Relaxed structures from a DFT study of randomly placed Al atoms on Ni sites in Al3Ni (Pnma); 6.2 per 100 lattice sites, or 25% of the Ni sites

They can include metastable forms, forms that only their symmetry keeps from distorting, and reference structures, such as a clean host or a free molecule. Many lattices were held, and may come from another functional. Learned potentials proposed many of the starting structures, and made any amorphous part.

A periodic cell (156 Al and 36 Ni atoms), relaxed in PBEsol with the lattice free:
192
Lattice="12.9524 -0.0304 0.0282 -0.0285 0.0406 -14.9018 -0.0331 15.1366 -0.0414" pbc="T T T"
Al 2.646 2.039 -14.708
Al 6.292 5.839 -14.65
Al 2.246 9.477 -14.718
Ni 8.844 9.553 -14.615
Ni 8.824 1.853 -14.534
Al 6.404 13.256 -14.505
Al 12.87 13.246 -14.393
Al 10.792 11.06 -14.298
Al 10.766 0.407 -14.181
Al 10.753 3.353 -14.157
Al 10.802 7.953 -14.249
Al 4.551 0.281 -14.071
Al 12.734 5.644 -14.137
Al 4.356 11.121 -14.094
Al 4.713 3.467 -13.963
Al 4.373 8.035 -14.02
Al 1.555 7.484 -13.197
Al 7.545 0.339 -13.118
Al 7.506 8.197 -13.078
Al 7.509 11.034 -13.142
Al 1.392 11.353 -13.144
Al 1.183 0.411 -13.039
Al 7.542 3.166 -13.03
Al 1.184 3.436 -13.012
Al 12.554 9.41 -12.903
Al 9.626 13.281 -12.895
Al 9.867 5.686 -12.781
Al 3.222 13.37 -12.759
Ni 12.132 1.889 -12.696
Ni 5.553 9.578 -12.627
Ni 5.632 1.791 -12.529
Al 3.326 5.518 -12.507
Al 7.248 5.669 -12.307
Al 9.802 9.565 -12.287
Ni 7.293 13.258 -12.164
Ni 0.821 13.364 -12.089
Al 9.773 1.84 -11.948
Ni 0.888 5.581 -11.94
Al 3.186 9.538 -11.863
Al 3.3 1.868 -11.833
Al 11.844 11.784 -11.797
Al 11.773 14.777 -11.805
Al 11.874 4.091 -11.677
Al 12.004 7.139 -11.658
Al 5.237 7.348 -11.599
Al 5.351 11.833 -11.644
Al 5.394 14.702 -11.612
Al 5.337 3.971 -11.469
Al 8.573 11.904 -10.686
Al 8.544 14.752 -10.684
Al 8.615 4.101 -10.595
Al 8.664 7.097 -10.621
Al 2.093 7.191 -10.558
Al 2.102 14.772 -10.568
Al 2.141 4.125 -10.493
Al 2.034 11.821 -10.54
Al 0.062 1.888 -10.406
Al 6.515 1.776 -10.28
Ni 10.57 5.629 -10.334
Al 0.004 9.48 -10.296
Al 6.337 9.565 -10.329
Ni 10.522 13.283 -10.326
Ni 4.089 5.675 -10.165
Ni 4.023 13.269 -10.193
Al 8.997 9.519 -9.827
Al 12.847 13.352 -9.717
Ni 8.889 1.848 -9.649
Ni 2.397 1.886 -9.561
Al 6.434 5.723 -9.644
Ni 2.339 9.482 -9.61
Al 6.38 13.256 -9.458
Al 12.913 5.594 -9.447
Al 10.847 0.369 -9.285
Al 10.864 3.346 -9.287
Al 11.047 11.143 -9.269
Al 4.344 0.391 -9.168
Al 10.988 7.833 -9.244
Al 4.269 7.991 -9.162
Al 4.251 11.012 -9.218
Al 4.334 3.347 -9.109
Al 1.03 0.502 -8.157
Al 7.514 3.247 -8.22
Al 1.084 7.964 -8.163
Al 7.476 8.119 -8.22
Al 7.535 11.014 -8.157
Al 7.603 0.354 -8.126
Al 1.091 3.372 -8.137
Al 1.03 10.864 -8.145
Al 9.883 5.642 -8.035
Al 9.605 13.211 -8.041
Al 3.225 5.687 -7.886
Al 3.273 13.267 -7.874
Ni 12.069 1.881 -7.768
Ni 5.579 9.544 -7.807
Ni 5.629 1.829 -7.694
Ni 12.021 9.442 -7.742
Al 7.371 5.695 -7.264
Al 0.663 13.26 -7.269
Al 9.709 1.886 -7.215
Ni 0.819 5.678 -7.17
Ni 7.285 13.238 -7.205
Al 3.256 1.855 -7.015
Al 3.232 9.505 -7.036
Al 9.665 9.469 -6.978
Al 11.828 4.108 -6.797
Al 11.851 7.228 -6.75
Al 5.342 11.76 -6.761
Al 5.369 14.731 -6.752
Al 11.506 14.846 -6.772
Al 5.258 4.044 -6.709
Al 5.243 7.356 -6.733
Al 11.573 11.614 -6.708
Al 2.222 4.184 -5.809
Al 2.185 7.201 -5.769
Al 2.139 14.769 -5.751
Al 8.382 3.898 -5.685
Al 2.13 11.704 -5.686
Al 8.559 11.766 -5.704
Al 8.635 14.586 -5.743
Al 8.283 7.518 -5.642
Al 0.017 1.838 -5.53
Al -0.032 9.55 -5.466
Ni 4.105 5.697 -5.358
Al 6.427 9.579 -5.419
Ni 4.037 13.244 -5.354
Al 6.421 1.834 -5.349
Al 10.192 5.723 -5.309
Ni 10.549 13.182 -5.225
Al -0.016 5.7 -4.822
Ni 2.358 1.894 -4.738
Al 6.413 5.69 -4.709
Ni 2.363 9.456 -4.734
Al 9.154 1.755 -4.594
Ni 8.774 9.575 -4.608
Al -0.037 13.158 -4.553
Al 6.386 13.221 -4.557
Al 4.324 0.333 -4.284
Al 4.324 3.406 -4.275
Al 4.357 7.985 -4.288
Al 10.675 8.062 -4.254
Al 4.324 11.012 -4.302
Al 11.049 3.564 -4.16
Al 10.715 10.987 -4.222
Al 11.127 0.094 -4.123
Al 1.073 3.482 -3.47
Al 0.958 8.004 -3.418
Al 1.153 0.259 -3.291
Al 7.501 0.279 -3.157
Al 1.053 10.951 -3.233
Al 7.512 11.039 -3.183
Al 7.469 3.305 -3.145
Al 3.169 5.696 -3.085
Al 7.482 8.162 -3.124
Al 3.14 13.243 -3.067
Ni 12.022 9.48 -2.918
Al 9.618 13.243 -2.905
Ni 5.587 1.812 -2.842
Ni 5.549 9.561 -2.777
Al 9.708 5.578 -2.651
Ni 0.744 5.714 -2.605
Al 12.106 1.867 -2.488
Al 3.135 1.867 -2.356
Al 3.15 9.486 -2.309
Ni 0.832 13.214 -2.257
Al 7.066 5.722 -2.23
Ni 7.243 13.235 -2.207
Al 9.714 9.528 -2.024
Al 9.517 1.897 -1.9
Al 11.807 7.15 -1.835
Al 5.251 11.777 -1.767
Al 11.794 11.77 -1.832
Al 5.241 14.713 -1.798
Al 5.067 3.883 -1.704
Al 5.014 7.459 -1.711
Al 11.915 14.58 -1.653
Al 11.934 4.334 -1.604
Al 1.701 7.139 -0.982
Al 1.653 4.176 -0.927
Al 2.174 11.847 -0.848
Al 2.122 14.7 -0.792
Al 12.763 9.456 -0.694
Al 8.555 11.778 -0.717
Al 8.542 14.68 -0.712
Al 8.575 7.247 -0.608
Al 6.563 1.789 -0.537
Al 8.511 4.156 -0.493
Al 6.468 9.549 -0.45
Ni 10.528 13.244 -0.285
Al 3.714 5.623 -0.197
Ni 10.489 5.656 -0.222
Ni 4.059 13.26 -0.244
Al 0.039 1.864 -0.109

A periodic cell (156 Al and 36 Ni atoms), relaxed in PBEsol with the lattice free:
192
Lattice="-6.5351 7.5416 -9.772 6.5433 -7.5862 -9.8124 -13.1057 -7.5864 -0.0109" pbc="T T T"
Al -11.91 -7.276 -17.92
Al -5.156 -4.137 -17.916
Ni -13.832 -5.824 -17.595
Al -3.258 -1.951 -17.561
Al -7.244 -5.698 -17.454
Ni -5.69 -2.04 -16.885
Ni 0.934 -1.979 -16.938
Al -9.89 -5.692 -16.841
Al -2.906 1.319 -16.771
Al -7.736 -3.365 -16.554
Al -0.981 -0.59 -16.569
Al -1.125 -3.479 -16.456
Al -10.89 -8 -15.508
Al -10.884 -3.417 -15.522
Al -4.378 -3.507 -15.378
Al -12.969 -5.791 -15.302
Al 2.227 -3.217 -15.342
Al -4.358 -0.712 -15.3
Ni -8.888 -9.45 -15.162
Al -6.496 -5.715 -14.962
Ni -2.351 -2.054 -14.982
Ni -8.973 -1.92 -15.037
Ni -10.651 -5.697 -14.546
Al -6.615 -2.084 -14.474
Al -3.976 1.851 -14.505
Ni -4.127 -5.76 -14.397
Al -12.998 -1.948 -14.361
Al -6.578 -9.454 -14.253
Al 0.026 -1.967 -14.304
Al -8.678 -7.132 -14.11
Al -8.713 -4.22 -14.059
Al -1.838 0.148 -14.147
Al -8.682 0.38 -14.095
Al -2.215 -7.277 -13.992
Al -2.17 -4.256 -13.972
Al -15.057 -4.123 -13.936
Al -11.761 -7.331 -13.122
Al -11.753 -4.084 -13.062
Al -5.666 0.268 -13.084
Al -9.595 -9.416 -12.951
Al 0.965 -4.369 -12.994
Al -11.992 0.39 -13.037
Al -5.422 -7.229 -12.923
Al -5.424 -4.361 -12.907
Al -9.84 -1.899 -12.761
Al -3.369 -9.517 -12.674
Al -3.206 -1.897 -12.667
Ni -0.903 -5.796 -12.579
Ni -7.42 -5.721 -12.544
Ni -7.446 1.835 -12.504
Al -13.777 -5.761 -12.419
Al -16.209 -1.875 -12.427
Al -5.241 2.867 -12.146
Al -5.881 -2.015 -11.988
Ni -12.189 -1.851 -12.04
Al -3.181 1.052 -12.036
Ni -5.76 -9.468 -11.916
Al -9.85 1.838 -11.902
Al -3.239 -5.772 -11.811
Al -9.805 -5.718 -11.837
Al 1.229 -2.158 -11.757
Al 3.219 -5.579 -11.687
Al -1.15 -8.052 -11.58
Al -7.664 -7.921 -11.576
Al -0.925 -0.653 -11.601
Al -14.12 -0.34 -11.572
Al -7.65 -11.011 -11.538
Al -7.943 -3.577 -11.538
Al -1.165 -3.587 -11.467
Al -14.045 -3.263 -11.516
Al -7.929 -0.315 -11.494
Al -7.872 4.016 -11.496
Al -10.891 -0.414 -10.617
Al -4.443 -10.957 -10.542
Al -4.414 -7.995 -10.507
Al 2.154 -8.038 -10.529
Al -11.344 -7.566 -10.489
Al -4.351 -3.515 -10.505
Al -10.923 -3.364 -10.546
Al -17.482 -0.298 -10.539
Al -9.476 -9.518 -10.353
Al -6.509 -13.325 -10.285
Al 0.049 -5.838 -10.277
Al -4.475 -0.628 -10.322
Al -13.019 1.929 -10.324
Ni -2.463 -9.494 -10.153
Al -6.533 -5.664 -10.228
Ni -2.447 -1.954 -10.153
Ni -8.977 -1.923 -10.067
Ni -15.461 -1.78 -10.081
Al -6.803 1.797 -10.085
Ni -8.959 5.637 -10.109
Al -13.026 -5.443 -9.983
Al -4.4 4.564 -9.995
Al -4.135 1.98 -9.795
Ni -4.136 -13.214 -9.56
Al 1.641 -3.644 -9.64
Ni -10.697 1.847 -9.595
Ni -4.117 -5.726 -9.48
Ni -10.664 -5.567 -9.451
Al -0.042 -9.562 -9.438
Al -6.628 -9.452 -9.421
Ni 2.399 -5.847 -9.36
Al -13.08 -1.829 -9.354
Al -6.694 -1.959 -9.282
Al -2.006 0.392 -9.296
Al -6.712 5.667 -9.278
Al -2.216 -11.725 -9.231
Al 4.43 -7.258 -9.228
Al -2.181 -7.246 -9.173
Al -0.242 -1.789 -9.236
Al -15.258 0.432 -9.175
Al -8.762 -11.912 -9.139
Al -8.769 -7.126 -9.123
Al -2.204 -4.183 -9.059
Al -15.121 -4.009 -9.119
Al -8.725 -4.161 -9.042
Al -8.837 0.323 -8.984
Al -8.822 3.354 -9.007
Al -5.454 -11.739 -8.145
Al -5.473 -7.194 -8.111
Al -5.462 -4.194 -8.075
Al -11.699 0.251 -8.107
Al 1.271 -7.435 -8.015
Al -11.982 -7.034 -7.963
Al -11.884 -4.097 -7.979
Al -5.471 0.354 -7.98
Al -3.398 -9.456 -7.888
Al -9.548 -9.513 -7.799
Al -3.366 -1.837 -7.836
Al -5.434 3.271 -7.807
Ni -7.408 -5.655 -7.664
Ni -13.969 -5.629 -7.688
Al -9.812 -1.944 -7.718
Al -16.274 -1.816 -7.747
Al -0.706 -5.696 -7.562
Ni -7.416 1.831 -7.647
Al -3.201 1.801 -7.198
Ni -5.76 -9.478 -7.102
Al 1.67 -4.608 -7.129
Ni -12.183 -1.888 -7.065
Ni -5.721 -1.939 -7.081
Al -3.375 -5.708 -6.976
Al 1.039 -2.058 -7.03
Al -9.755 -5.618 -6.864
Al -1.141 -8.113 -6.753
Al -9.748 1.834 -6.827
Al -7.638 -11.13 -6.74
Al -7.6 -7.851 -6.691
Al -14.122 -3.385 -6.664
Al -14.073 -0.451 -6.666
Al -1.276 -0.282 -6.723
Al -7.664 -3.385 -6.644
Al -1.299 -3.323 -6.617
Al -7.684 -0.478 -6.627
Al -4.385 -7.964 -5.679
Al -4.447 -3.415 -5.652
Al -4.491 -0.527 -5.581
Al -10.952 -0.423 -5.571
Al -11.138 -7.707 -5.515
Al -10.96 -3.334 -5.534
Al -13.102 -5.66 -5.358
Al -6.512 -5.61 -5.367
Al -6.715 1.762 -5.306
Al -9.113 -9.398 -5.226
Ni -8.986 -1.913 -5.152
Ni -2.522 -1.837 -5.227
Al -0.056 -5.306 -4.996
Al -4.11 1.918 -4.797
Ni -4.146 -5.685 -4.666
Ni -10.705 -5.561 -4.576
Al 1.834 -3.161 -4.602
Al -0.264 -1.581 -4.574
Al -6.627 -1.942 -4.444
Al -8.733 -7.016 -4.205
Al -8.7 -4.161 -4.24
Al -15.084 -4.081 -4.228
Al -2.31 -4.122 -4.179
Al -2.144 0.388 -4.172
Al -5.436 -4.181 -3.192
Al -12.05 -4.136 -3.162
Al -12.035 -6.975 -3.096
Al -5.466 0.323 -3.106
Al -3.358 -1.851 -2.917
Ni -7.398 -5.632 -2.796
Ni -14.039 -5.65 -2.726
Al 0.822 -2.025 -2.291
Ni -5.723 -1.927 -2.157
Al -9.777 -5.572 -2.052
Al -7.685 -3.371 -1.818
Al -1.247 -0.348 -1.806
Al -4.347 -3.403 -0.815

A periodic cell (156 Al and 36 Ni atoms), relaxed in PBEsol with the lattice free:
192
Lattice="-6.4899 -0.0112 9.8028 -0.0458 15.2321 -0.0485 -13.036 0.0723 -9.8418" pbc="T T T"
Al -13.108 5.744 -9.415
Al -13.117 13.4 -9.353
Al -11.725 3.648 -8.156
Al -11.697 0.302 -8.149
Al -11.976 8.017 -8.078
Al -11.965 11.081 -8.071
Al -13.735 1.998 -7.665
Ni -13.886 9.543 -7.711
Ni -12.184 5.795 -7.127
Ni -12.184 13.345 -7.083
Al -9.769 2.004 -6.972
Al -9.787 9.523 -6.931
Al -14.095 4.377 -6.684
Al -14.157 7.245 -6.705
Al -14.114 11.806 -6.696
Al -14.033 14.859 -6.695
Al -10.92 4.278 -5.663
Al -10.905 7.261 -5.663
Al -10.847 11.843 -5.713
Al -10.888 14.902 -5.73
Al -12.993 9.519 -5.423
Ni -8.959 5.774 -5.309
Al -15.739 13.37 -5.268
Ni -8.913 13.373 -5.322
Al -12.966 1.998 -5.218
Ni -15.425 5.765 -5.221
Al -6.613 5.714 -4.688
Ni -10.655 9.562 -4.663
Ni -10.605 1.959 -4.641
Al -12.978 13.349 -4.603
Al -13.052 5.777 -4.526
Al -6.538 13.357 -4.509
Al -8.687 3.485 -4.375
Al -15.193 0.58 -4.269
Al -15.121 3.511 -4.279
Al -15.095 7.997 -4.29
Al -8.693 8.082 -4.336
Al -15.201 10.965 -4.273
Al -8.732 11.062 -4.278
Al -8.733 0.38 -4.247
Al -11.924 0.432 -3.264
Al -11.942 8.045 -3.272
Al -11.953 11.076 -3.312
Al -5.057 0.185 -3.2
Al -11.928 3.494 -3.238
Al -5.223 3.604 -3.208
Al -5.531 8.131 -3.223
Al -5.391 11.029 -3.205
Al -9.826 5.779 -3.054
Al -9.865 13.349 -3.066
Al -7.126 1.854 -2.919
Al -16.296 5.76 -2.932
Ni -7.417 9.62 -2.891
Ni -13.878 1.984 -2.806
Ni -13.855 9.537 -2.849
Al -16.26 13.342 -2.757
Ni -12.145 5.757 -2.253
Ni -12.202 13.382 -2.3
Al -9.821 1.967 -2.154
Al -16.149 9.404 -2.207
Ni -5.674 13.273 -2.163
Al -16.236 2.045 -2.078
Al -5.97 5.809 -2.128
Al -3.279 9.452 -2.068
Al -9.832 9.601 -2.137
Al -3.253 1.982 -1.971
Al -14.137 11.819 -1.885
Al -7.669 11.813 -1.919
Al -7.538 14.803 -1.879
Al -14.172 14.963 -1.9
Al -7.847 4.018 -1.819
Al -14.115 4.266 -1.829
Al -14.105 7.214 -1.84
Al -7.921 7.562 -1.82
Al -11.107 15.062 -0.861
Al -11.006 4.166 -0.826
Al -17.365 4.266 -0.801
Al -11.026 7.367 -0.839
Al -11.124 11.708 -0.822
Al -4.322 11.752 -0.757
Al -17.36 14.993 -0.842
Al -4.364 4.216 -0.66
Al -17.359 7.103 -0.695
Al -4.317 7.26 -0.749
Al -4.428 14.861 -0.672
Al -6.504 9.559 -0.56
Al -17.343 11.964 -0.627
Al -13.04 2.017 -0.506
Al -13.063 9.507 -0.54
Al -6.468 2.055 -0.351
Ni -15.399 5.713 -0.377
Ni -2.376 13.32 -0.372
Ni -15.436 13.436 -0.412
Al -9.142 13.385 -0.355
Ni -2.443 5.72 -0.303
Al -8.927 5.762 -0.255
Al -13.085 13.435 0.098
Ni -17.142 1.983 0.234
Ni -10.638 1.986 0.194
Al -17.006 9.542 0.199
Ni -10.679 9.547 0.237
Ni -4.149 9.478 0.189
Al -6.536 13.187 0.176
Ni -4.093 1.952 0.314
Al -13.027 5.713 0.343
Al -15.156 0.479 0.648
Al -8.655 0.582 0.608
Al -15.204 3.475 0.611
Al -6.402 5.766 0.556
Al -14.981 7.858 0.641
Al -8.717 10.984 0.642
Al -14.943 11.243 0.641
Al -8.737 3.384 0.725
Al -2.162 3.482 0.656
Al -8.812 8.11 0.726
Al -2.201 0.374 0.755
Al -2.217 7.972 0.751
Al -2.222 10.955 0.767
Al -12 0.614 1.63
Al -12.063 10.928 1.618
Al -5.464 0.605 1.71
Al -11.906 3.493 1.679
Al -11.974 7.997 1.654
Al -5.16 11 1.677
Al -5.394 3.483 1.807
Al -5.12 7.88 1.772
Al -3.083 13.287 1.913
Ni -13.914 2.023 2.032
Al -16.304 5.782 1.953
Al -16.253 13.367 1.952
Al -3.279 5.686 2.059
Ni -13.966 9.505 2.063
Ni -7.394 2.027 2.169
Al -9.837 5.777 2.188
Al -7.211 9.43 2.224
Al -9.607 13.27 2.182
Al -12.237 13.382 2.541
Al -5.635 13.4 2.58
Ni -12.194 5.753 2.67
Al -3.292 2.047 2.845
Ni -5.64 5.698 2.833
Al -9.887 9.527 2.826
Al -9.777 2.005 2.866
Al -14.177 4.282 2.992
Al -3.153 9.439 3.008
Al -14.14 7.251 3.097
Al -14.302 15.049 3.08
Al -7.765 15.098 3.111
Al -7.664 4.26 3.152
Al -7.584 7.077 3.189
Al -14.257 11.71 3.158
Al -7.58 11.705 3.245
Al -10.981 15.096 4.004
Al -11.027 11.646 4.113
Al -4.527 15.197 4.12
Al -10.916 4.25 4.151
Al -10.972 7.223 4.217
Al -12.979 2.006 4.256
Al -4.357 4.261 4.271
Al -4.367 7.152 4.296
Al -4.659 11.466 4.291
Al -13.041 9.544 4.382
Al -6.49 2.062 4.493
Ni -8.975 5.72 4.657
Al -9.007 13.351 4.75
Al -6.481 9.36 4.765
Ni -10.657 9.47 5.137
Al -6.387 13.468 5.103
Ni -10.692 1.993 5.18
Ni -4.076 2.032 5.206
Ni -4.089 9.366 5.283
Al -6.595 5.675 5.387
Al -8.723 0.627 5.63
Al -8.722 3.463 5.617
Al -8.714 7.965 5.592
Al -8.71 10.818 5.61
Al -5.415 0.581 6.676
Al -5.399 3.437 6.682
Al -5.371 7.913 6.787
Al -5.346 10.763 6.913
Al -9.761 5.718 6.98
Ni -7.379 2.004 7.054
Ni -7.374 9.384 7.129
Al -9.786 13.295 7.151
Al -5.862 13.307 7.602
Ni -5.661 5.676 7.65
Al -7.621 4.236 8.039
Al -7.838 15.062 8.029
Al -7.628 7.168 8.091
Al -7.823 11.569 8.082
Al -6.443 1.945 9.31
Al -6.616 9.446 9.456

A periodic cell (144 Al and 48 Ni atoms), relaxed in PBEsol with the lattice free:
192
Lattice="13.1531 0.0013 0.0012 -0.0013 0 -14.2875 0.0014 14.7027 0" pbc="T T T"
Ni 2.43 1.838 -14.017
Ni 9.006 1.839 -14.017
Ni 2.43 9.189 -14.017
Ni 9.007 9.19 -14.017
Al 6.531 5.514 -13.885
Al 13.108 5.514 -13.885
Al 6.532 12.865 -13.885
Al 13.109 12.866 -13.885
Al 4.407 0.412 -13.638
Al 10.983 0.413 -13.638
Al 4.406 3.264 -13.637
Al 10.982 3.265 -13.637
Al 4.407 7.763 -13.638
Al 10.984 7.764 -13.638
Al 4.406 10.616 -13.637
Al 10.983 10.616 -13.637
Al 1.115 0.411 -12.555
Al 7.692 0.412 -12.554
Al 1.116 3.265 -12.556
Al 7.693 3.265 -12.556
Al 1.116 7.763 -12.555
Al 7.693 7.763 -12.554
Al 1.117 10.616 -12.556
Al 7.693 10.617 -12.556
Al 3.241 5.515 -12.309
Al 9.817 5.516 -12.309
Al 3.241 12.866 -12.309
Al 9.818 12.867 -12.309
Ni 5.718 1.839 -12.173
Ni 12.295 1.839 -12.172
Ni 5.719 9.19 -12.173
Ni 12.295 9.191 -12.172
Ni 0.856 5.514 -11.636
Ni 7.432 5.515 -11.636
Ni 0.857 12.865 -11.636
Ni 7.433 12.866 -11.636
Al 3.333 1.837 -11.504
Al 9.909 1.838 -11.504
Al 3.333 9.188 -11.504
Al 9.91 9.189 -11.504
Al 5.456 4.088 -11.257
Al 12.033 4.089 -11.257
Al 5.457 6.94 -11.256
Al 12.034 6.94 -11.256
Al 5.457 11.44 -11.257
Al 12.034 11.44 -11.257
Al 5.458 14.291 -11.257
Al 12.035 14.292 -11.256
Al 2.171 4.087 -10.175
Al 8.748 4.088 -10.175
Al 2.171 6.939 -10.173
Al 8.747 6.94 -10.173
Al 2.172 11.438 -10.175
Al 8.748 11.439 -10.175
Al 2.171 14.291 -10.173
Al 8.748 14.291 -10.173
Al 0.046 1.838 -9.928
Al 6.622 1.838 -9.928
Al 0.046 9.189 -9.928
Al 6.623 9.19 -9.928
Ni 4.146 5.514 -9.792
Ni 10.722 5.515 -9.792
Ni 4.146 12.866 -9.792
Ni 10.723 12.866 -9.792
Ni 2.43 1.838 -9.256
Ni 9.007 1.839 -9.255
Ni 2.431 9.189 -9.256
Ni 9.007 9.19 -9.255
Al 6.532 5.513 -9.123
Al 13.108 5.514 -9.122
Al 6.532 12.865 -9.123
Al 13.109 12.865 -9.122
Al 4.407 0.412 -8.876
Al 10.983 0.413 -8.875
Al 4.406 3.264 -8.874
Al 10.982 3.265 -8.874
Al 4.407 7.763 -8.876
Al 10.984 7.764 -8.875
Al 4.407 10.616 -8.875
Al 10.983 10.616 -8.874
Al 1.116 0.411 -7.792
Al 7.693 0.412 -7.792
Al 1.117 3.265 -7.794
Al 7.693 3.265 -7.793
Al 1.117 7.763 -7.792
Al 7.694 7.763 -7.792
Al 1.118 10.616 -7.794
Al 7.694 10.617 -7.793
Al 3.241 5.515 -7.546
Al 9.818 5.516 -7.546
Al 3.242 12.866 -7.547
Al 9.818 12.867 -7.546
Ni 5.718 1.839 -7.412
Ni 12.295 1.84 -7.411
Ni 5.719 9.19 -7.412
Ni 12.296 9.191 -7.411
Ni 0.857 5.514 -6.873
Ni 7.433 5.515 -6.873
Ni 0.857 12.865 -6.873
Ni 7.434 12.866 -6.873
Al 3.333 1.837 -6.742
Al 9.91 1.838 -6.741
Al 3.334 9.188 -6.742
Al 9.91 9.189 -6.741
Al 5.457 4.088 -6.495
Al 12.034 4.089 -6.494
Al 5.458 6.94 -6.494
Al 12.035 6.94 -6.493
Al 5.458 11.44 -6.495
Al 12.034 11.44 -6.494
Al 5.459 14.291 -6.494
Al 12.035 14.292 -6.493
Al 2.172 4.087 -5.413
Al 8.748 4.087 -5.412
Al 2.171 6.94 -5.411
Al 8.748 6.94 -5.41
Al 2.173 11.438 -5.413
Al 8.749 11.439 -5.412
Al 2.172 14.291 -5.411
Al 8.749 14.292 -5.41
Al 0.046 1.838 -5.166
Al 6.623 1.839 -5.165
Al 0.047 9.189 -5.166
Al 6.624 9.19 -5.165
Ni 4.146 5.514 -5.03
Ni 10.723 5.515 -5.029
Ni 4.147 12.866 -5.03
Ni 10.723 12.866 -5.029
Ni 2.431 1.838 -4.493
Ni 9.007 1.838 -4.492
Ni 2.431 9.189 -4.493
Ni 9.008 9.19 -4.492
Al 6.532 5.513 -4.36
Al 13.109 5.514 -4.36
Al 6.533 12.865 -4.36
Al 13.11 12.866 -4.36
Al 4.408 0.412 -4.114
Al 10.984 0.413 -4.113
Al 4.407 3.264 -4.112
Al 10.983 3.265 -4.112
Al 4.408 7.763 -4.114
Al 10.985 7.764 -4.113
Al 4.407 10.616 -4.112
Al 10.984 10.616 -4.112
Al 1.117 0.412 -3.03
Al 7.693 0.412 -3.029
Al 1.117 3.265 -3.031
Al 7.694 3.265 -3.03
Al 1.117 7.763 -3.03
Al 7.694 7.764 -3.029
Al 1.118 10.616 -3.031
Al 7.695 10.616 -3.03
Al 3.242 5.515 -2.784
Al 9.818 5.516 -2.783
Al 3.242 12.866 -2.784
Al 9.819 12.867 -2.783
Ni 5.719 1.839 -2.648
Ni 12.295 1.84 -2.648
Ni 5.72 9.19 -2.648
Ni 12.296 9.191 -2.648
Ni 0.857 5.514 -2.112
Ni 7.433 5.514 -2.111
Ni 0.858 12.865 -2.112
Ni 7.434 12.866 -2.111
Al 3.334 1.837 -1.979
Al 9.91 1.837 -1.978
Al 3.334 9.188 -1.979
Al 9.911 9.189 -1.978
Al 5.458 4.088 -1.732
Al 12.034 4.089 -1.732
Al 5.459 6.94 -1.731
Al 12.035 6.941 -1.731
Al 5.458 11.44 -1.732
Al 12.035 11.44 -1.731
Al 5.459 14.291 -1.731
Al 12.036 14.292 -1.731
Al 2.172 4.087 -0.65
Al 2.173 11.438 -0.65
Al 8.748 4.087 -0.65
Al 2.172 6.94 -0.648
Al 8.748 6.94 -0.648
Al 8.749 11.439 -0.65
Al 2.172 14.291 -0.648
Al 8.749 14.291 -0.648
Al 0.047 1.838 -0.403
Al 6.623 1.839 -0.403
Al 0.047 9.189 -0.403
Al 6.624 9.19 -0.403
Ni 4.146 5.514 -0.268
Ni 10.723 5.515 -0.268
Ni 4.147 12.865 -0.268
Ni 10.724 12.866 -0.268
